Relaxed structures from a DFT study of Si substituting for Co at the coincidence interface of B20 CoSi(001) with Ti(0001)

They can include metastable forms and reference structures, such as a clean host or a free molecule. Learned potentials proposed many of the starting structures, and made any amorphous part.

A periodic cell (Co71Si73Ti60), relaxed in r2SCAN with the first 39 atoms held:
204
Lattice="8.7644 0 0 -4.3822 13.1466 0 -0.5568 0.8516 22.4265" pbc="T T T"
Ti 0.111 4.222 18.52
Ti 4.551 6.603 18.522
Ti 4.428 11.947 18.452
Ti 4.497 1.356 18.684
Ti 0.084 9.249 18.672
Ti 2.911 4.484 18.986
Ti -1.334 6.698 18.956
Ti -2.708 9.281 19.018
Ti 7.466 1.507 19.138
Ti 1.796 1.921 19.108
Ti 3.014 9.566 19.143
Ti 6.134 4.07 19.152
Ti 1.827 7.018 19.178
Ti 1.752 12.111 19.162
Ti -1.797 12.254 19.228
Si -0.18 3.221 20.836
Si 4.22 3.202 20.804
Co 0.727 5.451 20.755
Co 5.112 5.558 20.763
Si 4.209 7.787 20.784
Co 0.681 0.978 20.904
Co 5.21 1.097 20.881
Si -0.12 7.792 20.871
Co 0.829 9.996 20.851
Co 5.079 10.062 20.914
Si 4.046 12.08 20.899
Si -0.081 12.095 21.037
Si 2.914 1.052 21.503
Si -1.48 5.448 21.462
Si 2.891 5.506 21.492
Si -1.456 9.915 21.501
Co 2.01 3.299 21.65
Co -2.36 7.752 21.628
Co 6.377 3.297 21.727
Co 2.012 7.764 21.725
Si 7.277 1.048 21.767
Si 2.903 9.891 21.763
Co -2.349 12.098 21.817
Co 1.991 12.1 21.922
Co 0.382 5.912 0.527
Co 4.771 5.941 0.513
Co 0.418 1.533 0.604
Co 4.754 1.51 0.559
Si 1.259 3.773 0.563
Si 5.63 3.783 0.568
Si 1.247 8.167 0.647
Si 5.66 8.183 0.613
Co 0.372 10.271 0.671
Co 4.774 10.34 0.685
Si -3.116 12.528 0.713
Si 1.231 12.546 0.732
Si -1.759 5.952 1.347
Si 2.63 1.574 1.416
Co 3.505 3.715 1.435
Si 2.631 5.946 1.383
Si 7.003 1.584 1.452
Co -0.873 3.715 1.459
Co -0.89 8.101 1.493
Co 3.51 8.103 1.514
Si -1.757 10.336 1.489
Si 2.63 10.34 1.547
Co -0.886 12.493 1.557
Co 3.502 12.496 1.588
Co 1.316 4.632 2.736
Co 5.694 4.631 2.724
Co 1.31 0.272 2.83
Co 5.689 0.269 2.831
Si 0.439 2.404 2.82
Si 4.814 2.397 2.808
Si 0.43 6.767 2.774
Si 4.841 6.773 2.775
Co 1.298 9.009 2.811
Co 5.678 9.015 2.8
Si 0.429 11.17 2.882
Si 4.822 11.174 2.896
Si -0.925 4.581 3.591
Si 3.473 4.569 3.57
Co -1.799 6.816 3.649
Co 2.582 6.837 3.632
Si -0.936 8.974 3.638
Si 3.446 0.211 3.681
Si 7.829 0.214 3.701
Co 2.588 2.439 3.682
Co 6.968 2.443 3.694
Si 3.45 8.969 3.666
Co -1.806 11.215 3.738
Co 2.574 11.212 3.751
Co 0.402 5.904 4.924
Co 4.804 5.906 4.912
Co 0.394 1.534 4.999
Co 4.779 1.525 4.992
Si 5.647 3.746 4.983
Si 1.264 3.75 4.995
Si 1.253 8.139 4.999
Si 5.64 8.16 4.997
Co 0.382 10.292 5.012
Co 4.745 10.277 5.024
Si -3.127 12.533 5.077
Si 1.257 12.534 5.073
Si 2.647 5.876 5.636
Co 3.501 3.687 5.835
Si -1.731 5.922 5.763
Co -0.919 8.128 5.841
Si 2.625 1.554 5.853
Si 7.014 1.569 5.871
Co -0.844 3.701 5.877
Si 2.62 10.344 5.878
Si -1.767 10.356 5.876
Co -0.888 12.487 5.935
Co 3.5 12.477 5.948
Co 3.475 8.001 5.993
Co 5.741 4.576 7.108
Co 1.44 4.757 7.147
Si 0.351 6.802 7.113
Si 4.999 6.758 7.082
Si 4.847 2.35 7.24
Co -3.083 9.018 7.175
Co 1.322 8.97 7.151
Co -3.067 13.391 7.228
Co 1.33 13.385 7.23
Si 0.44 2.381 7.254
Si 0.436 11.173 7.259
Si 4.821 11.179 7.324
Si 3.574 4.4 7.988
Si -0.922 4.564 7.989
Si 2.699 6.719 8.034
Co -1.772 6.836 8.016
Si -0.96 8.978 8.015
Si 3.495 9.069 8.05
Co 2.593 2.407 8.089
Co 6.968 2.452 8.14
Co -1.815 11.204 8.146
Co 2.576 11.18 8.142
Si -0.927 13.329 8.117
Si 3.458 13.335 8.118
Co 0.411 5.925 9.193
Co 4.757 5.86 9.151
Si 1.215 8.152 9.322
Co 0.39 1.534 9.423
Co 4.769 1.507 9.448
Si 1.277 3.791 9.386
Co 0.367 10.234 9.351
Co 4.781 10.24 9.516
Si 5.663 3.744 9.637
Si 5.655 8.052 9.561
Si 1.263 12.455 9.582
Si -3.097 12.521 9.679
Co 3.376 7.837 10.011
Si -1.722 5.922 10.093
Co 3.449 3.873 10.235
Co -0.824 7.998 10.227
Si -1.753 10.175 10.247
Si 2.607 1.59 10.301
Si 6.981 1.588 10.306
Co -0.827 3.747 10.26
Si 2.552 10.165 10.331
Co 3.474 12.393 10.336
Si 2.338 5.839 10.423
Co -0.883 12.478 10.353
Ti 5.346 5.45 11.856
Ti 1.371 8.255 11.914
Ti 0.045 0.599 12.012
Ti 1.408 3.212 11.988
Ti 0.068 5.674 12.019
Ti 0.168 10.814 11.988
Ti 4.479 2.74 12.061
Ti 4.389 8.443 12.097
Ti 1.298 13.389 12.083
Ti -3.033 11.217 12.151
Ti -1.462 8.581 12.438
Ti 7.327 3.257 12.472
Ti 3.015 11.178 12.615
Ti -1.409 13.575 12.551
Ti 2.89 5.891 12.764
Ti -1.561 6.379 14.18
Ti 7.261 1.142 14.305
Ti 1.23 1.592 14.346
Ti 2.941 3.721 14.336
Ti 2.848 9.012 14.3
Ti -3.208 9.523 14.35
Ti 5.559 4.199 14.351
Ti 1.079 6.895 14.379
Ti -1.428 11.639 14.403
Ti 1.186 12.079 14.44
Ti 0.238 4.259 14.591
Ti 4.635 6.901 14.641
Ti 4.62 1.561 14.717
Ti 0.211 9.512 14.671
Ti -4.13 12.17 14.698
Ti 2.819 5.713 16.389
Ti -1.596 8.272 16.444
Ti 7.205 3.033 16.477
Ti 2.769 10.926 16.474
Ti -1.576 13.566 16.575
Ti 1.855 3.116 16.706
Ti 6.261 5.633 16.685
Ti 0.18 0.933 16.793
Ti 0.185 6.183 16.754
Ti 1.84 8.359 16.762
Ti 4.479 8.777 16.804
Ti -2.533 10.925 16.787
Ti 1.899 13.578 16.789
Ti 4.505 3.513 16.858
Ti 0.104 11.424 16.911

A periodic cell (Co71Si73Ti60), relaxed in r2SCAN with the first 39 atoms held:
204
Lattice="8.7644 0 0 -4.3822 13.1466 0 -0.5568 0.8516 22.4265" pbc="T T T"
Ti 0.111 4.222 18.52
Ti 4.551 6.603 18.522
Ti 4.428 11.947 18.452
Ti 4.497 1.356 18.684
Ti 0.084 9.249 18.672
Ti 2.911 4.484 18.986
Ti -1.334 6.698 18.956
Ti -2.708 9.281 19.018
Ti 7.466 1.507 19.138
Ti 1.796 1.921 19.108
Ti 3.014 9.566 19.143
Ti 6.134 4.07 19.152
Ti 1.827 7.018 19.178
Ti 1.752 12.111 19.162
Ti -1.797 12.254 19.228
Si -0.18 3.221 20.836
Si 4.22 3.202 20.804
Co 0.727 5.451 20.755
Co 5.112 5.558 20.763
Si 4.209 7.787 20.784
Co 0.681 0.978 20.904
Co 5.21 1.097 20.881
Si -0.12 7.792 20.871
Co 0.829 9.996 20.851
Co 5.079 10.062 20.914
Si 4.046 12.08 20.899
Si -0.081 12.095 21.037
Si 2.914 1.052 21.503
Si -1.48 5.448 21.462
Si 2.891 5.506 21.492
Si -1.456 9.915 21.501
Co 2.01 3.299 21.65
Co -2.36 7.752 21.628
Co 6.377 3.297 21.727
Co 2.012 7.764 21.725
Si 7.277 1.048 21.767
Si 2.903 9.891 21.763
Co -2.349 12.098 21.817
Co 1.991 12.1 21.922
Co 0.367 5.909 0.528
Co 4.756 5.938 0.515
Co 0.408 1.53 0.601
Co 4.743 1.508 0.557
Si 1.248 3.77 0.562
Si 5.615 3.78 0.569
Si 1.237 8.157 0.65
Si 5.648 8.173 0.617
Co 0.363 10.264 0.666
Co 4.766 10.334 0.683
Si -3.126 12.521 0.709
Si 1.22 12.54 0.728
Si 2.617 1.569 1.416
Si 6.987 1.577 1.45
Co 3.49 3.712 1.439
Si -1.778 5.946 1.354
Si 2.615 5.94 1.395
Co -0.891 3.711 1.456
Co -0.903 8.088 1.494
Co 3.496 8.09 1.517
Si -1.768 10.321 1.488
Si 2.616 10.327 1.545
Co -0.897 12.483 1.55
Co 3.49 12.486 1.58
Co 1.285 4.622 2.73
Co 5.662 4.63 2.725
Co 1.292 0.261 2.818
Co 5.665 0.26 2.821
Si 0.412 2.393 2.812
Si 4.787 2.394 2.809
Si 0.406 6.754 2.79
Si 4.804 6.76 2.8
Co 1.277 8.993 2.808
Co 5.664 8.999 2.801
Si 0.408 11.152 2.88
Si 4.804 11.157 2.89
Si -0.969 4.572 3.592
Si 3.426 4.569 3.596
Si -0.961 8.947 3.65
Si 3.422 0.193 3.673
Si 7.8 0.195 3.687
Co 2.561 2.428 3.678
Co 6.931 2.431 3.683
Co -1.834 6.804 3.667
Co 2.548 6.804 3.664
Si 3.43 8.948 3.665
Co -1.824 11.194 3.731
Co 2.55 11.196 3.743
Co 0.34 5.88 4.927
Co 4.739 5.88 4.94
Co 0.36 1.51 4.971
Co 4.748 1.508 4.977
Si 1.221 3.739 4.967
Si 5.607 3.744 4.994
Si 1.221 8.121 5.006
Si 5.607 8.121 5.025
Co 0.346 10.269 5.004
Co 4.741 10.274 5.008
Si -3.153 12.508 5.059
Si 1.224 12.509 5.063
Si 2.602 1.536 5.833
Si 6.969 1.536 5.841
Co -0.928 3.678 5.843
Co 3.48 3.672 5.844
Si -1.809 5.926 5.81
Si 2.592 5.921 5.78
Co -0.939 8.072 5.877
Co 3.463 8.075 5.869
Si -1.792 10.324 5.875
Si 2.602 10.316 5.869
Co 3.468 12.449 5.925
Co -0.913 12.457 5.924
Co 1.258 4.596 7.077
Si 0.379 6.745 7.136
Co 1.272 8.989 7.139
Si 0.407 2.347 7.189
Co 5.643 4.609 7.159
Si 4.742 6.733 7.214
Co 5.641 9.003 7.175
Co -3.086 13.36 7.193
Co 1.284 13.363 7.211
Si 4.79 2.355 7.252
Si 0.402 11.141 7.267
Si 4.783 11.142 7.301
Si 3.412 4.568 7.931
Co 2.583 2.375 8.045
Si -1.011 4.518 7.954
Co 2.537 6.738 7.999
Si -0.985 8.919 8.018
Si 3.419 8.924 8.036
Co 6.942 2.392 8.079
Co -1.93 6.791 8.096
Co -1.843 11.175 8.147
Co 2.545 11.156 8.143
Si -0.958 13.301 8.096
Si 3.415 13.289 8.075
Co 0.26 5.83 9.183
Co 0.364 1.459 9.329
Si 1.238 3.721 9.266
Si 1.209 8.079 9.292
Co 4.742 1.456 9.444
Co 0.328 10.195 9.367
Si 5.665 8.208 9.488
Co 4.714 10.249 9.478
Si 5.71 3.616 9.576
Si 1.23 12.422 9.592
Si -3.13 12.486 9.638
Ti 4.636 5.861 9.769
Co 3.38 3.795 10.106
Co 3.37 7.919 10.134
Si -1.719 5.728 10.223
Co -0.842 7.953 10.24
Si 2.553 1.557 10.263
Si 6.972 1.554 10.263
Co -0.746 3.595 10.252
Si 2.149 5.869 10.281
Si -1.772 10.171 10.289
Si 2.507 10.179 10.313
Co 3.45 12.381 10.342
Co -0.923 12.477 10.349
Ti 0.088 0.73 11.91
Ti 1.463 3.364 11.894
Ti 1.44 8.323 11.893
Ti 4.535 8.483 12.033
Ti 0.183 10.873 11.998
Ti 4.44 3.014 12.088
Ti 0.061 5.791 12.056
Ti 1.296 13.481 12.085
Ti -3.017 11.294 12.171
Si 5.804 5.869 12.318
Ti 7.351 3.36 12.438
Ti 3.185 5.829 12.493
Ti -1.372 8.544 12.477
Ti -1.376 13.62 12.536
Ti 3.03 11.265 12.571
Ti 7.293 1.199 14.287
Ti 1.253 1.624 14.303
Ti 2.945 3.787 14.317
Ti -1.379 6.428 14.334
Ti 1.293 6.859 14.318
Ti 2.952 9.063 14.269
Ti 5.601 4.225 14.368
Ti -3.131 9.571 14.356
Ti -1.377 11.677 14.412
Ti 1.223 12.119 14.428
Ti 0.272 4.263 14.605
Ti 4.726 6.94 14.597
Ti 0.292 9.505 14.647
Ti 4.628 1.614 14.674
Ti -4.099 12.212 14.688
Ti 2.898 5.727 16.398
Ti 7.227 3.06 16.483
Ti -1.545 8.313 16.469
Ti 2.795 10.939 16.464
Ti -1.559 13.591 16.558
Ti 1.873 3.133 16.694
Ti 6.284 5.65 16.706
Ti 0.245 6.189 16.746
Ti 1.875 8.366 16.735
Ti 0.192 0.952 16.774
Ti 4.509 8.781 16.787
Ti -2.52 10.951 16.792
Ti 1.908 13.598 16.778
Ti 4.529 3.513 16.857
Ti 0.126 11.429 16.901

A periodic cell (Co72Si72Ti60), relaxed in r2SCAN with the first 39 atoms held:
204
Lattice="8.7644 0 0 -4.3822 13.1466 0 -0.5568 0.8516 22.4265" pbc="T T T"
Ti 0.111 4.222 18.52
Ti 4.551 6.603 18.522
Ti 4.428 11.947 18.452
Ti 4.497 1.356 18.684
Ti 0.084 9.249 18.672
Ti 2.911 4.484 18.986
Ti -1.334 6.698 18.956
Ti -2.708 9.281 19.018
Ti 7.466 1.507 19.138
Ti 1.796 1.921 19.108
Ti 3.014 9.566 19.143
Ti 6.134 4.07 19.152
Ti 1.827 7.018 19.178
Ti 1.752 12.111 19.162
Ti -1.797 12.254 19.228
Si -0.18 3.221 20.836
Si 4.22 3.202 20.804
Co 0.727 5.451 20.755
Co 5.112 5.558 20.763
Si 4.209 7.787 20.784
Co 0.681 0.978 20.904
Co 5.21 1.097 20.881
Si -0.12 7.792 20.871
Co 0.829 9.996 20.851
Co 5.079 10.062 20.914
Si 4.046 12.08 20.899
Si -0.081 12.095 21.037
Si 2.914 1.052 21.503
Si -1.48 5.448 21.462
Si 2.891 5.506 21.492
Si -1.456 9.915 21.501
Co 2.01 3.299 21.65
Co -2.36 7.752 21.628
Co 6.377 3.297 21.727
Co 2.012 7.764 21.725
Si 7.277 1.048 21.767
Si 2.903 9.891 21.763
Co -2.349 12.098 21.817
Co 1.991 12.1 21.922
Co 0.366 5.908 0.53
Co 4.755 5.936 0.516
Co 0.407 1.529 0.603
Co 4.742 1.506 0.558
Si 1.247 3.768 0.564
Si 5.614 3.778 0.571
Si 5.646 8.171 0.619
Si 1.235 8.155 0.652
Co 0.362 10.262 0.667
Co 4.764 10.332 0.685
Si -3.127 12.518 0.711
Si 1.219 12.538 0.73
Si 2.616 1.566 1.418
Co 3.488 3.709 1.442
Si -1.779 5.943 1.356
Si 2.613 5.938 1.397
Si 6.985 1.575 1.451
Co -0.893 3.708 1.459
Co -0.904 8.084 1.497
Co 3.494 8.087 1.519
Si -1.77 10.317 1.49
Si 2.613 10.323 1.547
Co -0.898 12.479 1.553
Co 3.488 12.483 1.582
Co 1.282 4.619 2.734
Co 5.66 4.627 2.728
Co 1.289 0.257 2.821
Co 5.663 0.256 2.824
Si 0.41 2.39 2.816
Si 4.785 2.39 2.812
Si 0.403 6.749 2.796
Si 4.801 6.755 2.803
Co 1.274 8.988 2.812
Co 5.662 8.995 2.804
Si 0.405 11.146 2.884
Si 4.801 11.153 2.893
Si -0.97 4.567 3.598
Si 3.422 4.564 3.6
Si 3.419 0.188 3.675
Si 7.798 0.19 3.69
Co 2.558 2.425 3.682
Co 6.929 2.426 3.687
Co -1.836 6.798 3.672
Co 2.544 6.8 3.67
Si -0.964 8.94 3.655
Si 3.425 8.942 3.669
Co -1.827 11.188 3.735
Co 2.547 11.19 3.748
Co 0.337 5.874 4.936
Co 4.733 5.874 4.943
Co 0.356 1.505 4.975
Co 4.744 1.5 4.979
Si 1.217 3.735 4.976
Si 5.605 3.737 4.996
Si 1.215 8.112 5.017
Si 5.602 8.114 5.025
Co 0.343 10.26 5.01
Co 4.734 10.268 5.01
Si -3.157 12.502 5.061
Si 1.219 12.501 5.067
Si 2.598 1.528 5.835
Si 6.965 1.529 5.844
Co 3.476 3.667 5.847
Si -1.81 5.918 5.818
Si 2.585 5.917 5.79
Co -0.93 3.674 5.856
Co -0.942 8.06 5.886
Co 3.456 8.069 5.875
Si -1.794 10.315 5.878
Si 2.593 10.306 5.876
Co -0.917 12.446 5.929
Co 3.463 12.441 5.927
Co 1.251 4.596 7.093
Si 0.404 2.343 7.197
Co 5.642 4.598 7.156
Si 0.363 6.729 7.166
Si 4.739 6.721 7.207
Co 1.259 8.974 7.158
Co 5.634 8.998 7.168
Co -3.088 13.353 7.195
Co 1.277 13.351 7.215
Si 4.786 2.346 7.253
Si 0.391 11.126 7.278
Si 4.778 11.137 7.301
Si 3.413 4.568 7.93
Co 2.582 2.365 8.045
Si -1.028 4.517 7.987
Co 2.529 6.738 8.019
Si -0.997 8.894 8.033
Si 3.403 8.915 8.044
Co 6.939 2.379 8.076
Co -1.936 6.76 8.107
Co 2.535 11.147 8.147
Si -0.963 13.288 8.102
Si 3.41 13.28 8.075
Co -1.85 11.16 8.158
Co 0.237 5.816 9.236
Co 0.366 1.44 9.329
Si 1.25 3.716 9.276
Si 1.17 8.048 9.328
Co 4.74 1.45 9.444
Si 5.64 8.207 9.416
Co 0.308 10.172 9.382
Co 4.705 10.244 9.471
Si 5.72 3.616 9.578
Si 1.222 12.41 9.594
Ti 4.663 5.864 9.747
Si -3.132 12.473 9.654
Co 3.398 3.79 10.088
Co -0.727 3.554 10.249
Co 3.377 7.924 10.156
Si 2.556 1.548 10.259
Si 6.969 1.538 10.257
Si 2.178 5.856 10.292
Co -0.917 7.91 10.279
Si -1.785 10.148 10.311
Si 2.5 10.17 10.311
Si -1.735 5.654 10.408
Co 3.445 12.371 10.35
Co -0.929 12.463 10.352
Ti 0.071 0.729 11.921
Ti 1.47 3.332 11.907
Ti 1.504 8.307 11.916
Ti 4.769 8.3 11.986
Ti 0.231 10.875 11.991
Ti 4.399 2.985 12.08
Ti 0.195 5.768 12.08
Ti 1.276 13.483 12.08
Ti -3.018 11.268 12.184
Ti 7.327 3.433 12.398
Co 5.899 5.9 12.412
Ti 3.348 5.777 12.465
Ti -1.283 8.636 12.525
Ti -1.396 13.621 12.54
Ti 3.032 11.286 12.567
Ti -1.405 6.463 14.244
Ti 7.279 1.224 14.267
Ti 1.247 1.628 14.314
Ti 2.906 3.806 14.299
Ti 5.556 4.318 14.296
Ti 1.348 6.852 14.316
Ti 3.01 9.079 14.257
Ti -3.114 9.569 14.368
Ti -1.364 11.67 14.402
Ti 1.235 12.142 14.432
Ti 0.233 4.25 14.587
Ti 4.625 1.633 14.669
Ti 4.726 6.97 14.681
Ti 0.347 9.519 14.662
Ti -4.092 12.218 14.69
Ti 2.894 5.727 16.427
Ti 7.205 3.066 16.469
Ti -1.534 8.314 16.455
Ti 2.796 10.944 16.459
Ti -1.562 13.595 16.552
Ti 1.867 3.139 16.691
Ti 6.302 5.652 16.695
Ti 0.243 6.186 16.726
Ti 1.889 8.363 16.729
Ti 0.185 0.962 16.776
Ti 4.517 8.799 16.798
Ti -2.509 10.957 16.796
Ti 1.906 13.61 16.774
Ti 4.525 3.535 16.855
Ti 0.134 11.437 16.902

A periodic cell (Co71Si73Ti60), relaxed in r2SCAN with the first 39 atoms held:
204
Lattice="8.7644 0 0 -4.3822 13.1466 0 -0.5568 0.8516 22.4265" pbc="T T T"
Ti 0.111 4.222 18.52
Ti 4.551 6.603 18.522
Ti 4.428 11.947 18.452
Ti 4.497 1.356 18.684
Ti 0.084 9.249 18.672
Ti 2.911 4.484 18.986
Ti -1.334 6.698 18.956
Ti -2.708 9.281 19.018
Ti 7.466 1.507 19.138
Ti 1.796 1.921 19.108
Ti 3.014 9.566 19.143
Ti 6.134 4.07 19.152
Ti 1.827 7.018 19.178
Ti 1.752 12.111 19.162
Ti -1.797 12.254 19.228
Si -0.18 3.221 20.836
Si 4.22 3.202 20.804
Co 0.727 5.451 20.755
Co 5.112 5.558 20.763
Si 4.209 7.787 20.784
Co 0.681 0.978 20.904
Co 5.21 1.097 20.881
Si -0.12 7.792 20.871
Co 0.829 9.996 20.851
Co 5.079 10.062 20.914
Si 4.046 12.08 20.899
Si -0.081 12.095 21.037
Si 2.914 1.052 21.503
Si -1.48 5.448 21.462
Si 2.891 5.506 21.492
Si -1.456 9.915 21.501
Co 2.01 3.299 21.65
Co -2.36 7.752 21.628
Co 6.377 3.297 21.727
Co 2.012 7.764 21.725
Si 7.277 1.048 21.767
Si 2.903 9.891 21.763
Co -2.349 12.098 21.817
Co 1.991 12.1 21.922
Co 0.364 5.916 0.531
Co 4.752 5.945 0.517
Co 0.401 1.541 0.607
Co 4.737 1.518 0.561
Si 1.245 3.778 0.566
Si 5.612 3.787 0.573
Si 1.233 8.166 0.647
Si 5.645 8.181 0.616
Co 0.357 10.275 0.669
Co 4.76 10.344 0.685
Si -3.13 12.533 0.712
Si 1.217 12.551 0.729
Si 2.61 1.588 1.423
Co 3.483 3.727 1.446
Si -1.782 5.957 1.356
Si 2.611 5.952 1.398
Si 6.981 1.595 1.456
Co -0.897 3.726 1.462
Co -0.908 8.102 1.494
Co 3.491 8.103 1.517
Si -1.774 10.339 1.489
Si 2.611 10.344 1.546
Co -0.906 12.506 1.553
Co 3.481 12.507 1.584
Co 1.279 4.641 2.74
Co 5.653 4.649 2.733
Co 1.277 0.288 2.825
Co 5.65 0.289 2.826
Si 0.404 2.42 2.826
Si 4.777 2.42 2.82
Si 0.401 6.771 2.79
Si 4.796 6.776 2.8
Co 1.268 9.016 2.803
Co 5.652 9.022 2.798
Si 0.396 11.18 2.876
Si 4.794 11.184 2.89
Si -0.973 4.596 3.601
Si 3.417 4.594 3.608
Si -0.971 8.978 3.64
Si 3.407 0.233 3.678
Si 7.788 0.235 3.692
Co 2.55 2.463 3.696
Co 6.919 2.465 3.697
Co -1.841 6.826 3.663
Co 2.542 6.827 3.667
Si 3.42 8.976 3.656
Co -1.839 11.232 3.731
Co 2.536 11.235 3.738
Co 0.344 5.911 4.937
Co 0.342 1.551 4.996
Co 4.722 1.554 4.999
Si 1.215 3.774 5.002
Si 5.591 3.777 5.014
Co 4.727 5.911 4.953
Si 1.209 8.156 4.991
Si 5.599 8.152 5.006
Co 0.331 10.312 5
Co 4.718 10.309 5.011
Si -3.172 12.552 5.07
Si 1.205 12.561 5.063
Si -1.811 5.953 5.795
Si 2.587 5.954 5.802
Co -0.942 8.127 5.849
Si 2.567 10.372 5.843
Si 2.575 1.591 5.867
Si 6.95 1.593 5.867
Co -0.934 3.721 5.867
Co 3.458 3.729 5.889
Co 3.448 8.092 5.857
Si -1.815 10.373 5.866
Co -0.94 12.511 5.931
Co 3.444 12.507 5.935
Co 1.272 4.657 7.128
Si 0.39 6.795 7.125
Co 1.241 9.03 7.133
Co 5.636 0.279 7.22
Si 0.372 2.4 7.236
Co 5.603 4.653 7.17
Si 4.743 6.777 7.219
Co 5.612 9.033 7.156
Si 0.373 11.199 7.247
Co -3.132 13.413 7.217
Si 4.756 2.414 7.276
Si 4.753 11.199 7.313
Si 3.399 9.055 7.896
Si -1.029 4.596 7.969
Si 3.415 4.62 8.038
Co -1.855 6.852 7.977
Si -1.003 9.003 7.979
Co 2.534 2.45 8.095
Co 6.891 2.488 8.133
Co 2.549 6.882 8.11
Co 2.524 11.205 8.109
Si -1.005 13.358 8.103
Si 3.388 13.373 8.092
Co -1.897 11.225 8.152
Co 0.246 5.917 9.204
Si 1.12 3.753 9.349
Si 1.078 8.145 9.303
Co 0.277 10.284 9.346
Co 0.307 1.552 9.425
Si 5.695 8.156 9.356
Co 4.691 1.524 9.45
Co 4.609 6.029 9.503
Co 4.567 10.141 9.521
Si 1.178 12.523 9.507
Si 5.563 3.783 9.583
Si -3.17 12.514 9.666
Si -1.853 6.036 10.122
Si 3.361 7.925 10.148
Co 3.374 3.807 10.227
Si 2.212 5.73 10.214
Si 2.523 1.577 10.295
Si 6.91 1.629 10.315
Co -0.958 3.809 10.291
Co -0.915 8.069 10.262
Si -1.839 10.197 10.281
Si 2.361 10.42 10.327
Co -0.957 12.483 10.344
Co 3.417 12.467 10.287
Ti 0.042 5.741 11.94
Ti 5.081 8.155 11.915
Ti 1.48 8.329 11.877
Ti 0.075 0.597 11.988
Ti 4.576 2.626 12.016
Ti 1.405 3.258 11.961
Ti 5.548 5.168 11.994
Ti 0.138 10.844 12.011
Ti 1.323 13.322 12.067
Ti -3.041 11.213 12.195
Ti 7.412 3.155 12.53
Ti 3.08 6.024 12.482
Ti -1.189 8.564 12.584
Ti 3.043 11.189 12.624
Ti -1.381 13.553 12.555
Ti 3.017 3.759 14.232
Ti -1.464 6.333 14.224
Ti 3.037 8.965 14.242
Ti 7.293 1.084 14.322
Ti 1.273 1.603 14.331
Ti 1.229 6.856 14.289
Ti 5.629 4.117 14.408
Ti -3.095 9.489 14.351
Ti -1.363 11.609 14.42
Ti 1.227 12.07 14.457
Ti 0.307 4.244 14.588
Ti 4.73 6.85 14.59
Ti 4.635 1.547 14.729
Ti 0.37 9.502 14.72
Ti -4.069 12.146 14.706
Ti 2.88 5.692 16.361
Ti -1.528 8.266 16.431
Ti 2.808 10.896 16.446
Ti 7.248 3.021 16.48
Ti -1.557 13.553 16.575
Ti 1.894 3.112 16.68
Ti 6.304 5.629 16.699
Ti 0.245 6.176 16.734
Ti 1.906 8.329 16.737
Ti 0.212 0.928 16.79
Ti 4.529 8.747 16.765
Ti -2.5 10.909 16.799
Ti 1.926 13.57 16.799
Ti 4.528 3.501 16.85
Ti 0.143 11.416 16.925
